Relaxed point defects in AsSb3Te6 (Cm)

Each is one defect in a periodic cell, named by the atoms that it adds and removes. Nearby atoms may have rearranged, and its site needn't be the most stable one. Unless it was free, the lattice is the bulk crystal's, which may come from another functional.

One interstitial As atom (As6Sb15Te30, charge +1), relaxed in r2SCAN+rVV10:
51
Lattice="-0.8739 -8.4557 7.2805 -10.3111 6.3418 0.006 -9.4373 -6.3418 -7.2745" pbc="T T T"
Te -13.247 -4.14 -6.389
Sb -18.013 -2.139 -5.82
Sb -11.632 -2.064 -5.067
Sb -11.666 -6.311 -5.046
Te -16.437 -0.019 -4.386
Te -16.45 -4.226 -4.305
Te -9.877 -4.326 -3.659
Te -9.779 -8.453 -3.544
Te -13.802 -6.31 -2.869
Te -13.773 -2.094 -2.871
Te -13.769 2.1 -2.847
As -8.237 -2.144 -2.698
As -8.027 -6.438 -2.281
As -18.291 -4.184 -2.204
As -5.968 -2.051 -1.624
Sb -12.229 -8.436 -1.454
Sb -12.222 -4.201 -1.462
Sb -12.141 -0.033 -1.45
Sb -12.195 4.192 -1.424
Te -6.596 -8.478 -0.926
Te -16.869 -6.371 -0.919
Te -6.408 -4.639 -0.685
Te -6.322 0.413 -0.524
Te -10.32 -10.544 -0.063
Te -10.311 -6.3 -0.075
Te -10.241 -2.135 -0.101
Te -10.303 2.09 -0.02
Te -14.203 -8.404 0.824
Te -14.18 -4.208 0.809
Te -3.895 -2.13 0.833
Te -14.078 -0.059 0.892
Sb -8.609 -12.779 1.296
Sb -8.643 -8.408 1.333
Sb -8.508 -4.272 1.473
Sb -8.541 -0.018 1.506
Sb -12.555 -6.3 2.212
Sb -2.223 -4.257 2.219
Sb -12.444 -2.138 2.221
Te -7.064 -10.601 2.698
Te -6.943 -2.141 2.944
Te -6.987 -6.367 2.958
Te -10.681 -8.376 3.669
Te -10.64 -4.273 3.735
Te -10.687 -0.033 3.72
Te -4.313 -8.429 4.439
Te -4.341 -4.219 4.42
As -8.833 -2.092 5.038
As -8.797 -6.204 5.128
Sb -2.767 -6.348 5.827
Te -7.421 -4.21 6.406
Te -11.201 -2.153 7.212

One interstitial As atom (As6Sb15Te30, charge +3), loosely relaxed in r2SCAN+rVV10:
51
Lattice="-0.8739 -8.4557 7.2805 -10.3111 6.3418 0.006 -9.4373 -6.3418 -7.2745" pbc="T T T"
Te -13.372 -4.187 -6.466
Sb -18.041 -2.237 -5.933
Sb -11.707 -2.094 -5.119
Sb -11.738 -6.273 -5.042
Te -16.464 -4.249 -4.372
Te -16.61 -0.026 -4.319
Te -9.919 -8.515 -3.633
Te -9.805 -0.027 -3.574
Te -9.802 -4.22 -3.54
Te -13.838 -6.296 -2.841
Te -13.709 -2.084 -2.84
Te -13.728 2.161 -2.742
As -8.445 -6.545 -2.515
As -18.464 -4.397 -2.318
As -8.022 -2.044 -2.226
As -15.553 0.227 -1.712
Sb -12.311 -8.415 -1.447
Sb -12.165 -4.251 -1.404
Sb -11.992 -0.064 -1.418
Sb -12.129 4.34 -1.343
Te -6.698 -8.569 -0.999
Te -16.965 -6.351 -0.922
Te -6.578 0.006 -0.917
Te -6.466 -3.907 -0.654
Te -10.301 -10.541 -0.082
Te -10.352 -6.356 -0.024
Te -10.296 -2.156 -0.028
Te -10.298 2.115 -0.013
Te -14.253 -8.462 0.847
Te -3.903 -6.339 0.818
Te -14.178 -4.263 0.851
Te -3.881 -1.999 0.899
Sb -8.613 -12.58 1.433
Sb -8.504 -8.461 1.411
Sb -8.548 -4.273 1.536
Sb -8.524 -0.041 1.458
Sb -12.539 -6.385 2.196
Sb -2.363 -4.193 2.202
Sb -12.526 -2.239 2.244
Te -6.98 -10.574 2.928
Te -6.959 -6.361 2.947
Te -7.014 -2.136 2.986
Te -10.775 -4.254 3.713
Te -10.685 -0.042 3.709
Te -4.315 -8.444 4.438
Te -4.403 -4.191 4.425
As -8.808 -6.376 5.074
As -8.916 -2.083 5.092
Sb -2.77 -6.313 5.823
Te -7.458 -4.27 6.394
Te -0.921 -8.409 7.241

One interstitial As atom (As6Sb15Te30, charge +5), loosely relaxed in r2SCAN+rVV10:
51
Lattice="-0.8739 -8.4557 7.2805 -10.3111 6.3418 0.006 -9.4373 -6.3418 -7.2745" pbc="T T T"
Te -13.34 -4.223 -6.462
Sb -17.981 -2.223 -6.028
Sb -11.704 -6.237 -5.086
Sb -11.841 -1.976 -5.14
Te -16.23 -0.136 -4.59
Te -16.452 -4.292 -4.399
Te -10.001 -4.244 -3.702
Te -9.795 -8.595 -3.643
Te -9.805 -0.067 -3.59
Te -13.803 -6.31 -2.859
Te -13.816 -2.079 -2.829
Te -13.746 2.095 -2.842
As -7.709 -7.267 -2.691
As -18.396 -4.457 -2.292
As -7.81 -1.843 -2.054
As -8.592 -5.238 -1.662
Sb -12.268 -8.483 -1.518
Sb -12.278 4.243 -1.486
Sb -12.307 -4.199 -1.421
Sb -12.125 -0.063 -1.437
Te -16.894 -6.366 -0.894
Te -6.52 0.161 -0.866
Te -16.75 -2.333 -0.832
Te -6.206 -3.787 -0.553
Te -10.346 -6.359 -0.054
Te -10.311 2.089 -0.059
Te -10.305 -10.587 -0.034
Te -10.323 -2.16 -0.047
Te -14.274 -8.422 0.728
Te -4.107 -2.213 0.699
Te -3.924 -6.379 0.798
Te -14.183 -4.221 0.873
Sb -8.571 -12.707 1.378
Sb -8.585 0.005 1.439
Sb -8.481 -8.528 1.49
Sb -8.456 -4.162 1.661
Sb -2.412 -4.312 2.122
Sb -12.566 -2.14 2.209
Sb -12.559 -6.284 2.362
Te -6.985 -10.578 2.995
Te -6.97 -6.361 2.978
Te -6.994 -2.083 3.036
Te -10.743 -4.242 3.728
Te -10.678 0.022 3.719
Te -4.347 -8.436 4.398
Te -4.382 -4.267 4.406
As -8.901 -6.306 5.046
As -8.833 -2.073 5.148
Sb -2.735 -6.334 5.847
Te -7.439 -4.271 6.324
Te -11.187 -2.114 7.247

One interstitial As atom (As6Sb15Te30, charge -1), loosely relaxed in r2SCAN+rVV10:
51
Lattice="-0.8739 -8.4557 7.2805 -10.3111 6.3418 0.006 -9.4373 -6.3418 -7.2745" pbc="T T T"
Te -13.409 -4.24 -6.438
Sb -18.025 -2.14 -5.778
Sb -11.799 -2.093 -5.094
Sb -11.692 -6.33 -5.014
Te -16.515 0.064 -4.414
Te -16.44 -4.239 -4.288
Te -10.014 -4.156 -3.68
Te -9.8 -0.032 -3.59
Te -9.803 -8.416 -3.504
Te -13.888 -6.327 -2.878
Te -13.802 -2.095 -2.831
Te -13.779 2.02 -2.824
As -8.124 -6.113 -2.304
As -18.379 -4.373 -2.248
As -7.997 -1.941 -2.141
Sb -12.32 -8.472 -1.443
Sb -12.262 -4.285 -1.418
Sb -12.103 -0.068 -1.439
Sb -12.304 4.142 -1.423
Te -17.007 -6.528 -0.969
Te -6.668 -4.092 -0.924
Te -6.545 -0.034 -0.804
Te -6.289 -7.3 -0.746
As -16.952 -3.552 -0.417
Te -10.475 -10.596 -0.116
Te -10.371 -6.38 -0.074
Te -10.318 -2.178 0.026
Te -10.313 2.092 0.007
Te -10.366 6.284 -0.042
Te -14.312 -8.407 0.792
Te -3.917 -2.196 0.844
Te -14.111 -4.267 0.9
Te -13.974 -0.011 0.964
Sb -8.466 -8.636 1.325
Sb -8.73 -12.744 1.372
Sb -8.602 -4.356 1.479
Sb -8.609 -0.063 1.491
Sb -12.533 -6.353 2.235
Sb -2.146 -4.221 2.294
Sb -12.427 -2.148 2.327
Te -7.026 -2.226 2.932
Te -7.127 -10.651 3.031
Te -7.02 -6.458 2.997
Te -10.769 -0.114 3.727
Te -10.694 -4.393 3.76
Te -4.407 -8.536 4.424
Te -4.386 -4.265 4.4
As -8.856 -6.374 5.082
As -8.874 -2.279 5.062
Sb -2.85 -6.391 5.841
Te -7.439 -4.309 6.421

One interstitial As atom (As6Sb15Te30, charge -3), loosely relaxed in r2SCAN+rVV10:
51
Lattice="-0.8739 -8.4557 7.2805 -10.3111 6.3418 0.006 -9.4373 -6.3418 -7.2745" pbc="T T T"
Te -13.447 -4.174 -6.457
Sb -18.05 -2.067 -5.754
Sb -11.817 -2.136 -5.121
Sb -11.643 -6.335 -5.039
Te -16.406 0.2 -4.423
Te -16.449 -4.186 -4.193
Te -10.059 -4.104 -3.756
Te -9.977 -8.423 -3.59
Te -9.627 -0.112 -3.486
Te -13.854 -6.282 -2.94
Te -13.807 -2.074 -2.833
Te -13.675 2.031 -2.812
As -7.778 -5.71 -2.297
As -18.254 -4.542 -1.993
As -7.821 -1.901 -1.924
Sb -12.359 -8.447 -1.471
Sb -12.188 -4.28 -1.484
Sb -12.093 -0.054 -1.451
Sb -12.223 4.212 -1.423
Te -6.706 -7.786 -1.099
Te -17.031 -6.827 -1.109
Te -6.324 -4.074 -0.735
Te -6.493 0.081 -0.688
Te -10.538 -10.531 -0.117
Te -10.372 -6.362 -0.14
Te -10.272 2.124 0.008
As -16.969 -4.093 0.091
Te -10.291 -2.151 0.081
Te -14.316 -8.369 0.736
Te -3.908 -2.15 0.839
Te -14.148 -0.085 0.823
Te -14.029 -4.427 0.916
Sb -8.325 -8.493 1.215
Sb -8.356 -12.383 1.347
Sb -8.549 -4.339 1.437
Sb -8.608 -0.004 1.575
Sb -12.387 -6.457 2.189
Sb -12.532 -2.123 2.235
Sb -2.233 -4.217 2.265
Te -6.939 -6.445 2.93
Te -7.043 -2.244 2.918
Te -6.977 -10.594 3.321
Te -10.717 -4.466 3.666
Te -10.83 -0.103 3.715
Te -4.406 -8.504 4.435
Te -4.428 -4.259 4.394
As -8.965 -6.454 5.029
As -8.986 -2.4 4.956
Sb -2.831 -6.335 5.863
Te -7.509 -4.297 6.404
Te -0.886 -8.417 7.243

One interstitial As atom (As6Sb15Te30, charge +2, atomic moments summing to 0.7 μB), loosely relaxed in r2SCAN+rVV10:
51
Lattice="-0.8739 -8.4557 7.2805 -10.3111 6.3418 0.006 -9.4373 -6.3418 -7.2745" pbc="T T T"
Te -13.327 -4.232 -6.437
Sb -18.065 -2.242 -5.942
Sb -11.665 -2.121 -5.061
Sb -11.607 -6.282 -5.001
Te -16.49 -0.13 -4.477
Te -16.468 -4.285 -4.383
Te -9.894 -8.558 -3.627
Te -9.83 -0.012 -3.588
Te -9.737 -4.229 -3.506
Te -13.778 -6.332 -2.86
Te -13.766 -2.123 -2.872
Te -13.791 2.158 -2.798
As -8.061 -6.598 -2.474
As -18.441 -4.429 -2.3
As -8.053 -1.979 -2.229
As -5.639 -5.874 -1.586
Sb -12.252 -8.453 -1.451
Sb -12.176 -4.228 -1.442
Sb -12.167 -0.03 -1.424
Sb -12.197 4.29 -1.376
Te -16.98 -2.329 -0.977
Te -16.94 -6.386 -0.911
Te -6.623 0.056 -0.927
Te -6.372 -3.588 -0.499
Te -10.299 -10.584 -0.064
Te -10.32 -6.355 -0.054
Te -10.34 2.076 -0.06
Te -10.343 -2.135 -0.049
Te -14.199 -8.482 0.825
Te -3.954 -6.295 0.801
Te -14.193 -4.256 0.819
Te -3.794 -1.98 0.956
Sb -8.593 -12.658 1.449
Sb -8.558 -8.495 1.417
Sb -8.598 -4.242 1.535
Sb -8.578 -0.039 1.459
Sb -12.52 -6.378 2.149
Sb -12.607 -2.184 2.202
Sb -2.25 -4.176 2.269
Te -6.994 -10.577 2.935
Te -6.99 -6.352 2.92
Te -7.037 -2.138 2.992
Te -10.783 -4.223 3.691
Te -10.689 -0.084 3.717
Te -4.367 -8.456 4.423
Te -4.384 -4.222 4.429
As -8.844 -6.323 5.05
As -8.9 -2.094 5.093
Sb -2.801 -6.339 5.836
Te -7.454 -4.278 6.39
Te -0.899 -8.441 7.24

One interstitial As atom (As6Sb15Te30, charge +4, atomic moments summing to 0.6 μB), loosely relaxed in r2SCAN+rVV10:
51
Lattice="-0.8739 -8.4557 7.2805 -10.3111 6.3418 0.006 -9.4373 -6.3418 -7.2745" pbc="T T T"
Te -13.371 -4.198 -6.487
Sb -17.982 -2.219 -6.015
Sb -11.742 -6.264 -5.137
Sb -11.821 -2.004 -5.147
Te -16.258 -0.131 -4.567
Te -16.45 -4.288 -4.401
Te -10.064 -4.236 -3.757
Te -9.803 -8.569 -3.645
Te -9.797 -0.058 -3.58
Te -13.813 -6.304 -2.859
Te -13.815 -2.086 -2.843
Te -13.756 2.091 -2.842
As -7.708 -7.245 -2.647
As -18.394 -4.469 -2.305
As -7.762 -1.9 -2.04
As -8.544 -5.165 -1.663
Sb -12.259 -8.459 -1.496
Sb -12.284 -4.215 -1.45
Sb -12.284 4.24 -1.457
Sb -12.139 -0.064 -1.441
Te -16.907 -6.364 -0.88
Te -6.516 0.124 -0.862
Te -16.722 -2.352 -0.823
Te -6.221 -3.925 -0.562
Te -10.316 2.096 -0.051
Te -10.303 -10.576 -0.039
Te -10.307 -6.344 -0.039
Te -10.309 -2.151 -0.03
Te -14.283 -8.411 0.732
Te -3.94 -6.376 0.795
Te -4.053 -2.15 0.751
Te -14.18 -4.225 0.87
Sb -8.604 -12.705 1.404
Sb -8.591 -0.011 1.432
Sb -8.472 -8.536 1.487
Sb -8.444 -4.166 1.659
Sb -2.419 -4.267 2.127
Sb -12.572 -2.144 2.19
Sb -12.539 -6.298 2.353
Te -6.966 -10.592 2.994
Te -6.968 -6.366 2.983
Te -6.982 -2.073 3.031
Te -10.739 -4.252 3.727
Te -10.675 0.019 3.718
Te -4.348 -8.433 4.404
Te -4.379 -4.235 4.412
As -8.932 -6.318 5.029
As -8.843 -2.066 5.139
Sb -2.745 -6.329 5.835
Te -7.461 -4.261 6.323
Te -11.187 -2.112 7.236

One interstitial Te atom (As5Sb15Te31, charge +2), relaxed in r2SCAN+rVV10:
51
Lattice="-0.8739 -8.4557 7.2805 -10.3111 6.3418 0.006 -9.4373 -6.3418 -7.2745" pbc="T T T"
Te -13.277 -4.116 -6.426
Sb -18.009 -2.121 -5.826
Sb -11.689 -6.303 -5.068
Sb -11.675 -2.001 -5.097
Te -16.432 0.014 -4.392
Te -16.454 -4.209 -4.298
Te -9.874 -4.246 -3.692
Te -9.805 -8.429 -3.572
Te -13.811 -6.281 -2.901
Te -13.803 -2.06 -2.892
As -8.411 -2.103 -2.769
Te -13.724 2.111 -2.832
As -8.051 -6.447 -2.328
As -18.303 -4.216 -2.224
Sb -12.241 -8.424 -1.498
Sb -12.232 -4.159 -1.484
Te -6 -2.301 -1.435
Sb -12.137 -0.04 -1.446
Sb -12.132 4.187 -1.398
Te -6.639 -8.463 -0.943
Te -16.862 -6.342 -0.935
Te -6.406 -4.97 -0.547
Te -6.226 0.44 -0.456
Te -10.348 -10.524 -0.092
Te -10.361 -6.256 -0.117
Te -10.223 -2.145 -0.11
Te -10.281 2.066 0
Te -14.223 -8.357 0.79
Te -14.212 -4.155 0.772
Te -3.816 -2.148 0.903
Te -13.996 -0.064 0.945
Sb -8.585 -12.732 1.273
Sb -8.695 -8.385 1.275
Sb -8.554 -4.303 1.517
Sb -8.497 -0.034 1.525
Sb -12.609 -6.27 2.138
Sb -12.423 -2.162 2.223
Sb -2.116 -4.283 2.265
Te -7.134 -10.511 2.658
Te -7.013 -6.385 2.992
Te -6.927 -2.167 2.955
Te -10.769 -8.339 3.613
Te -10.645 -0.065 3.733
Te -10.584 -4.295 3.786
Te -4.259 -8.462 4.431
Te -4.329 -4.231 4.405
As -8.818 -2.113 5.04
As -8.736 -6.189 5.17
Sb -2.769 -6.353 5.809
Te -7.382 -4.186 6.435
Te -11.182 -2.129 7.222

One interstitial Te atom (As5Sb15Te31, charge +4), relaxed in r2SCAN+rVV10:
51
Lattice="-0.8739 -8.4557 7.2805 -10.3111 6.3418 0.006 -9.4373 -6.3418 -7.2745" pbc="T T T"
Te -13.122 -4.267 -6.532
Sb -18.288 -2.093 -5.949
Te -14.751 -1.842 -5.722
Sb -11.558 -6.365 -5.04
Sb -11.295 -2.21 -4.985
Te -16.509 -4.172 -4.477
Te -16.609 0.069 -4.3
Te -9.906 -8.463 -3.617
Te -9.812 -4.251 -3.608
Te -9.67 -0.043 -3.5
Te -13.73 -6.266 -2.947
Te -13.787 2.123 -2.854
Te -13.622 -2.15 -2.82
As -18.243 -4.007 -2.228
As -7.835 -2.052 -2.193
As -7.882 -6.305 -1.937
Sb -12.304 -8.444 -1.521
Sb -12.304 4.257 -1.468
Sb -12.107 -4.329 -1.369
Sb -12.221 0.031 -1.402
Te -16.909 -6.146 -0.992
Te -16.79 -2.102 -0.865
Te -6.512 -0.018 -0.93
Te -6.447 -4.283 -0.802
Te -10.271 -10.497 -0.101
Te -10.265 -2.135 -0.058
Te -10.362 2.138 -0.098
Te -10.269 -6.362 0.021
Te -14.326 -7.893 0.618
Te -3.921 -6.354 0.783
Te -3.928 -2.077 0.791
Te -14.071 -4.28 0.88
Sb -8.61 -0.048 1.333
Sb -8.593 -12.632 1.356
Sb -8.461 -8.498 1.498
Sb -8.544 -4.23 1.51
Sb -2.37 -4.149 2.145
Sb -12.485 -2.066 2.204
Sb -12.348 -6.23 2.393
Te -6.92 -10.599 2.913
Te -6.968 -6.375 2.945
Te -7.013 -2.038 2.917
Te -10.646 0.06 3.606
Te -10.677 -4.195 3.723
Te -4.346 -8.384 4.362
Te -4.427 -4.17 4.378
As -8.874 -6.504 5
As -8.932 -1.732 4.984
Sb -2.727 -6.283 5.686
Te -7.557 -4.177 6.293
Te -11.192 -2.014 7.146

One interstitial Te atom (As5Sb15Te31, charge -2), loosely relaxed in r2SCAN+rVV10:
51
Lattice="-0.8739 -8.4557 7.2805 -10.3111 6.3418 0.006 -9.4373 -6.3418 -7.2745" pbc="T T T"
Te -13.349 -4.087 -6.444
Sb -18.094 -2.171 -5.874
Sb -11.791 -1.941 -5.152
Sb -11.623 -6.203 -5.021
Te -16.575 -0.022 -4.44
Te -16.506 -4.206 -4.317
Te -9.927 -4.121 -3.745
Te -9.975 -8.443 -3.636
Te -13.837 -6.31 -2.98
Te -13.87 -2.035 -2.979
Te -13.861 2.066 -2.875
Te -8.341 -1.138 -2.694
As -8.226 -6.409 -2.311
As -6.005 -2.214 -2.202
As -18.315 -4.139 -2.147
Sb -12.288 -8.437 -1.56
Sb -12.256 -4.181 -1.597
Sb -12.222 -0.028 -1.561
Sb -12.277 4.164 -1.376
Te -6.818 -8.36 -0.961
Te -16.933 -6.271 -1.015
Te -6.596 -4.621 -0.86
Te -6.125 0.222 -0.379
Te -10.367 -10.496 -0.068
Te -10.535 -6.32 -0.117
Te -10.329 -2.205 0.033
Te -10.331 2.003 -0.038
Te -14.359 -3.897 0.357
Te -14.511 -8.371 0.622
Te -3.962 -2.198 0.847
Te -14.144 -0.139 0.904
Sb -8.625 -12.777 1.209
Sb -8.627 -4.391 1.436
Sb -8.536 -0.049 1.499
Sb -13.046 -6.161 1.824
Sb -8.562 -8.744 1.883
Sb -2.324 -4.342 2.159
Sb -12.424 -2.165 2.209
Te -6.593 -10.883 2.398
Te -7.039 -2.287 2.887
Te -6.916 -6.485 3.04
Te -11.363 -7.938 3.363
Te -10.781 -0.113 3.683
Te -10.625 -4.353 3.793
Te -4.444 -4.264 4.387
Te -4.375 -8.486 4.489
As -9.067 -2.369 4.877
As -8.536 -6.604 5.305
Sb -2.833 -6.329 5.859
Te -7.49 -4.256 6.404
Te -11.267 -2.173 7.158

One interstitial Te atom (As5Sb15Te31, charge -4), loosely relaxed in r2SCAN+rVV10:
51
Lattice="-0.8739 -8.4557 7.2805 -10.3111 6.3418 0.006 -9.4373 -6.3418 -7.2745" pbc="T T T"
Te -13.636 -4.059 -6.585
Sb -17.959 -2.022 -5.798
Sb -12.294 -7.003 -5.293
Sb -11.829 -2.226 -5.165
Te -10.544 -4.847 -4.378
Te -16.402 -4.197 -4.351
Te -16.459 0.112 -4.339
Te -9.649 -8.474 -3.425
Te -13.751 2.149 -2.972
Te -13.94 -6.377 -2.91
Te -13.785 -2.077 -2.886
Te -8.736 -3.143 -2.802
As -8.096 -5.721 -2.311
As -18.307 -4.034 -2.165
As -6.279 -2.29 -2.044
Sb -12.128 -4.224 -1.59
Sb -12.392 4.255 -1.476
Sb -12.272 -8.381 -1.402
Sb -12.119 0.046 -1.406
Te -6.559 -8.446 -0.957
Te -16.991 -6.522 -0.89
Te -6.582 0.25 -0.82
Te -6.323 -4.78 -0.59
Te -10.295 -10.499 -0.097
Te -10.313 -6.297 -0.108
Te -10.328 2.218 -0.045
Te -10.413 -2.038 0.078
Te -4.609 -2.314 0.421
Te -14.039 -4.231 0.591
Te -14.209 -8.361 0.824
Te -13.958 0.054 0.916
Sb -8.564 -12.628 1.347
Sb -8.484 -8.437 1.389
Sb -8.596 -4.198 1.519
Sb -8.644 0.09 1.506
Sb -12.462 -6.308 2.134
Sb -12.442 -2.003 2.229
Sb -2.098 -3.764 2.376
Te -6.661 -10.477 2.459
Te -7.058 -2.127 2.856
Te -7.007 -6.319 2.959
Te -10.689 -8.407 3.65
Te -10.778 -4.236 3.706
Te -10.776 0.042 3.747
Te -4.43 -8.333 4.425
Te -4.349 -4.12 4.416
As -8.961 -6.323 5.062
As -9.088 -2.108 5.115
Sb -2.911 -6.31 5.86
Te -7.505 -4.142 6.36
Te -11.121 -2.094 7.137

One interstitial Te atom (As5Sb15Te31, charge +3, atomic moments summing to 0.6 μB), relaxed in r2SCAN+rVV10:
51
Lattice="-0.8739 -8.4557 7.2805 -10.3111 6.3418 0.006 -9.4373 -6.3418 -7.2745" pbc="T T T"
Te -13.269 -4.081 -6.399
Sb -17.989 -2.121 -5.806
Sb -11.696 -6.301 -5.074
Sb -11.672 -2.009 -5.092
Te -16.454 0.023 -4.395
Te -16.447 -4.22 -4.28
Te -9.921 -4.27 -3.71
Te -9.813 -8.446 -3.58
Te -13.813 -6.291 -2.896
Te -13.788 -2.069 -2.884
As -8.45 -2.119 -2.76
Te -13.708 2.08 -2.834
As -8.08 -6.448 -2.329
As -18.312 -4.213 -2.218
Sb -12.228 -8.422 -1.498
Sb -12.255 -4.175 -1.498
Te -5.874 -2.172 -1.508
Sb -12.125 -0.045 -1.4
Sb -12.113 4.174 -1.401
Te -6.657 -8.444 -0.949
Te -16.868 -6.344 -0.927
Te -6.432 -4.873 -0.615
Te -6.227 0.502 -0.427
Te -10.351 -10.525 -0.087
Te -10.337 -6.279 -0.105
Te -10.212 -2.155 -0.095
Te -10.283 2.065 -0.008
Te -14.223 -8.369 0.793
Te -14.2 -4.178 0.801
Te -3.865 -2.148 0.869
Te -14.019 -0.094 0.931
Sb -8.612 -12.76 1.253
Sb -8.676 -8.369 1.295
Sb -8.525 -4.3 1.522
Sb -8.514 -0.028 1.52
Sb -12.637 -6.273 2.113
Sb -2.135 -4.305 2.24
Sb -12.415 -2.165 2.237
Te -7.153 -10.584 2.667
Te -6.977 -6.398 2.982
Te -6.938 -2.15 2.952
Te -10.662 -8.372 3.689
Te -10.679 -0.043 3.722
Te -10.585 -4.302 3.79
Te -4.328 -4.226 4.391
Te -4.267 -8.473 4.452
As -8.821 -2.13 5.037
As -8.72 -6.185 5.166
Sb -2.768 -6.316 5.816
Te -7.386 -4.16 6.424
Te -11.199 -2.155 7.212

One interstitial Te atom (As5Sb15Te31, charge +1, atomic moments summing to 0.6 μB), loosely relaxed in r2SCAN+rVV10:
51
Lattice="-0.8739 -8.4557 7.2805 -10.3111 6.3418 0.006 -9.4373 -6.3418 -7.2745" pbc="T T T"
Te -13.232 -4.113 -6.43
Sb -18.016 -2.116 -5.847
Sb -11.617 -6.316 -5.054
Sb -11.644 -2.013 -5.092
Te -16.42 0.008 -4.386
Te -16.433 -4.224 -4.317
Te -9.843 -4.23 -3.667
Te -9.837 -8.455 -3.593
Te -13.783 -6.291 -2.918
Te -13.803 -2.05 -2.913
Te -13.77 2.147 -2.84
As -8.392 -2.075 -2.709
As -8.054 -6.494 -2.335
As -18.249 -4.272 -2.218
Sb -12.237 -8.421 -1.503
Sb -12.225 -4.151 -1.463
Sb -12.17 -0.017 -1.465
Sb -12.149 4.204 -1.415
Te -6.243 -2.339 -1.057
Te -6.635 -8.516 -0.986
Te -16.834 -6.344 -0.934
Te -6.419 -5.16 -0.579
Te -6.258 0.532 -0.546
Te -10.321 -10.531 -0.09
Te -10.401 -6.273 -0.116
Te -10.265 -2.126 -0.122
Te -10.276 2.085 -0.013
Te -14.227 -8.369 0.787
Te -14.239 -4.126 0.765
Te -3.756 -2.132 0.905
Te -13.984 -0.066 0.946
Sb -8.536 -12.691 1.308
Sb -8.677 -8.425 1.288
Sb -8.537 -4.325 1.475
Sb -8.465 -0.002 1.483
Sb -12.657 -6.259 2.139
Sb -12.413 -2.132 2.233
Sb -2.086 -4.272 2.26
Te -7.126 -10.486 2.738
Te -6.925 -2.165 2.934
Te -7.022 -6.371 3.007
Te -10.773 -8.29 3.6
Te -10.644 -0.081 3.697
Te -10.574 -4.271 3.755
Te -4.281 -8.47 4.437
Te -4.329 -4.236 4.385
As -8.827 -2.138 5.006
As -8.752 -6.172 5.147
Sb -2.776 -6.361 5.784
Te -7.389 -4.163 6.419
Te -11.158 -2.107 7.206

One interstitial Te atom (As5Sb15Te31, charge -1, atomic moments summing to 0.6 μB), relaxed in r2SCAN+rVV10:
51
Lattice="-0.8739 -8.4557 7.2805 -10.3111 6.3418 0.006 -9.4373 -6.3418 -7.2745" pbc="T T T"
Te -13.457 -4.161 -6.488
Sb -18.116 -2.146 -5.842
Sb -11.807 -1.97 -5.124
Sb -11.668 -6.225 -5.037
Te -16.592 -0.043 -4.431
Te -16.539 -4.206 -4.296
Te -9.927 -4.124 -3.737
Te -9.991 -8.447 -3.65
Te -13.838 -6.317 -2.965
Te -13.876 -2.075 -2.948
Te -13.787 2.011 -2.895
Te -8.164 -1.14 -2.523
As -8.226 -6.419 -2.286
As -5.86 -2.381 -2.299
As -18.38 -4.148 -2.128
Sb -12.235 -4.203 -1.581
Sb -12.29 -8.437 -1.543
Sb -12.221 -0.087 -1.495
Sb -12.271 4.159 -1.415
Te -16.985 -6.288 -1.009
Te -6.837 -8.399 -0.93
Te -6.55 -4.679 -0.891
Te -6.195 0.369 -0.45
Te -10.39 -10.52 -0.061
Te -10.476 -6.352 -0.115
Te -10.356 2.026 -0.069
Te -10.362 -2.193 0.016
Te -14.323 -3.97 0.395
Te -14.451 -8.348 0.656
Te -3.98 -2.169 0.793
Te -14.154 -0.147 0.894
Sb -8.699 -12.806 1.224
Sb -8.622 -4.347 1.421
Sb -8.561 0.009 1.51
Sb -12.926 -6.188 1.883
Sb -8.545 -8.744 1.955
Sb -2.341 -4.302 2.136
Sb -12.46 -2.173 2.19
Te -6.577 -10.966 2.364
Te -7.046 -2.232 2.87
Te -6.934 -6.419 3.009
Te -11.308 -8.111 3.39
Te -10.803 -0.087 3.672
Te -10.595 -4.349 3.772
Te -4.399 -8.5 4.444
Te -4.447 -4.237 4.367
As -9.051 -2.258 4.893
As -8.589 -6.295 5.271
Sb -2.865 -6.333 5.814
Te -7.463 -4.138 6.412
Te -11.289 -2.177 7.135

Sb in place of one Te atom (As5Sb16Te29, charge -1), relaxed in r2SCAN+rVV10:
50
Lattice="-0.8739 -8.4557 7.2805 -10.3111 6.3418 0.006 -9.4373 -6.3418 -7.2745" pbc="T T T"
Te -13.343 -4.224 -6.456
Sb -18.037 -2.139 -5.833
Sb -11.677 -6.279 -5.04
Sb -11.666 -2.075 -5.04
Te -16.43 -4.234 -4.363
Te -16.454 -0.011 -4.351
Te -9.834 -8.481 -3.573
Te -9.895 -4.277 -3.583
Te -9.837 -0.033 -3.555
Te -13.796 -2.108 -2.853
Te -13.797 2.118 -2.85
Te -13.814 -6.327 -2.847
As -8.005 -6.277 -2.198
As -18.319 -4.154 -2.204
As -7.865 -1.987 -2.109
Sb -12.241 -8.459 -1.438
Sb -12.227 -4.228 -1.415
Sb -12.229 -0.014 -1.414
Sb -12.245 4.225 -1.42
Te -6.602 -8.474 -0.897
Te -16.906 -6.367 -0.888
Te -6.567 -4.247 -0.878
Sb -6.408 -0.008 -0.834
Te -10.319 2.108 -0.051
Te -10.328 -10.565 -0.042
Te -10.32 -6.348 -0.037
Te -10.329 -2.117 -0.018
Te -14.223 -8.462 0.833
Te -3.912 -6.348 0.814
Te -14.216 -4.241 0.844
Te -3.943 -2.128 0.804
Sb -8.465 -0.015 1.39
Sb -8.593 -12.699 1.467
Sb -8.603 -8.49 1.481
Sb -8.595 -4.254 1.483
Sb -2.248 -4.221 2.193
Sb -12.537 -6.316 2.258
Sb -12.505 -2.123 2.26
Te -6.999 -10.583 2.942
Te -6.981 -6.373 2.931
Te -6.999 -2.134 2.922
Te -10.752 -4.233 3.707
Te -10.72 -0.01 3.704
Te -4.398 -8.449 4.439
Te -4.361 -4.219 4.413
As -8.885 -2.043 5.067
As -8.693 -6.366 5.161
Sb -2.769 -6.357 5.792
Te -7.426 -4.26 6.393
Te -11.202 -2.111 7.233
